Relaxed structures: Cmcm NiB(010) on Fm-3m Co(111)

3 cells of NiB(010) on 5 of Co(111), with [10-1] along [1-21]; the film is strained by +3.6% and −0.7% in the plane and −0.9% along its normal. The learned potential PET-MAD placed the film on the substrate, for up to three pairs of terminations. DFT then relaxed up to 6 Å on each side of the interface, with the rest of the substrate held and the rest of the film rigid, and the same atoms of each slab alone.

The interface (18 B, 30 Co and 18 Ni atoms), relaxed in r2SCAN+rVV10:
66
Lattice="0 4.2894 0 -6.1912 -2.1447 0 0 0 34.56" pbc="T T F"
Co -4.953 -1.43 6.683
Co -3.715 0.715 6.683
Co -1.238 0.715 6.683
Co -2.477 2.86 6.683
Co 0 2.86 6.683
Co -3.715 -0.715 8.705
Co -4.953 1.43 8.705
Co -2.477 1.43 8.705
Co 0 1.43 8.705
Co -1.238 3.575 8.705
Co -4.953 0 10.727
Co -2.477 0 10.727
Co 0 0 10.727
Co -3.715 2.145 10.727
Co -1.238 2.145 10.727
Co -4.953 -1.435 12.737
Co -3.71 0.716 12.726
Co -0.001 2.846 12.744
Co -2.474 2.854 12.734
Co -1.232 0.702 12.756
Co -3.709 -0.703 14.738
Co -4.962 1.406 14.741
Co -6.179 -0.737 14.812
Co -2.454 1.432 14.758
Co -1.236 3.535 14.795
Co -3.738 2.173 16.647
Co -2.476 0.002 16.714
Co -4.901 0.025 16.792
Co -0.015 4.213 16.754
Co -1.212 2.057 16.892
B -3.507 -0.925 18.26
B -5.706 0.931 18.494
Ni -5.492 -1.151 18.829
Ni -3.587 1.162 18.816
Ni -1.506 3.502 18.835
B -1.48 1.251 19.257
B -0.364 2.323 20.139
B -2.544 0.147 20.28
B -4.537 2.199 20.296
Ni -4.564 0.077 20.826
Ni -0.418 0.147 20.829
Ni -2.506 2.275 20.804
Ni -2.5 0.109 22.291
Ni -4.555 2.241 22.293
Ni -0.421 2.283 22.271
B -4.558 0.107 22.857
B -0.43 0.121 22.855
B -2.487 2.26 22.853
B -5.587 -0.959 23.845
B -3.523 1.186 23.845
B -1.459 3.33 23.845
Ni -3.527 -0.959 24.401
Ni -5.591 1.186 24.401
Ni -1.463 1.186 24.401
Ni -5.591 -0.96 25.877
Ni -3.527 1.185 25.877
Ni -1.463 3.329 25.877
B -3.523 -0.958 26.482
B -5.587 1.187 26.482
B -1.459 1.187 26.482
B -2.491 0.114 27.489
B -4.555 2.259 27.489
B -0.428 2.259 27.489
Ni -4.555 0.114 27.887
Ni -0.428 0.114 27.887
Ni -2.492 2.259 27.887

The strained slab of Cmcm NiB(010) alone (18 B and 18 Ni atoms), relaxed in r2SCAN+rVV10:
36
Lattice="0 4.2894 0 -6.1912 -2.1447 0 0 0 22.4" pbc="T T F"
Ni -5.582 -0.975 6.661
Ni -3.519 1.17 6.661
Ni -1.455 3.314 6.661
B -3.519 -0.975 7.039
B -5.582 1.17 7.039
B -1.455 1.17 7.039
B -2.487 0.097 8.051
B -4.551 2.242 8.051
B -0.423 2.242 8.051
Ni -4.55 0.097 8.67
Ni -0.423 0.097 8.67
Ni -2.487 2.242 8.67
Ni -2.486 0.097 10.134
Ni -4.55 2.242 10.134
Ni -0.423 2.242 10.134
B -4.551 0.098 10.711
B -0.423 0.098 10.711
B -2.487 2.242 10.711
B -5.582 -0.976 11.693
B -3.518 1.169 11.693
B -1.454 3.314 11.693
Ni -3.522 -0.975 12.25
Ni -5.586 1.169 12.25
Ni -1.458 1.169 12.25
Ni -5.586 -0.977 13.725
Ni -3.522 1.168 13.725
Ni -1.458 3.313 13.725
B -3.518 -0.975 14.331
B -5.582 1.17 14.331
B -1.455 1.17 14.331
B -2.487 0.098 15.337
B -4.551 2.243 15.337
B -0.423 2.243 15.337
Ni -4.551 0.097 15.736
Ni -0.423 0.097 15.736
Ni -2.487 2.242 15.736
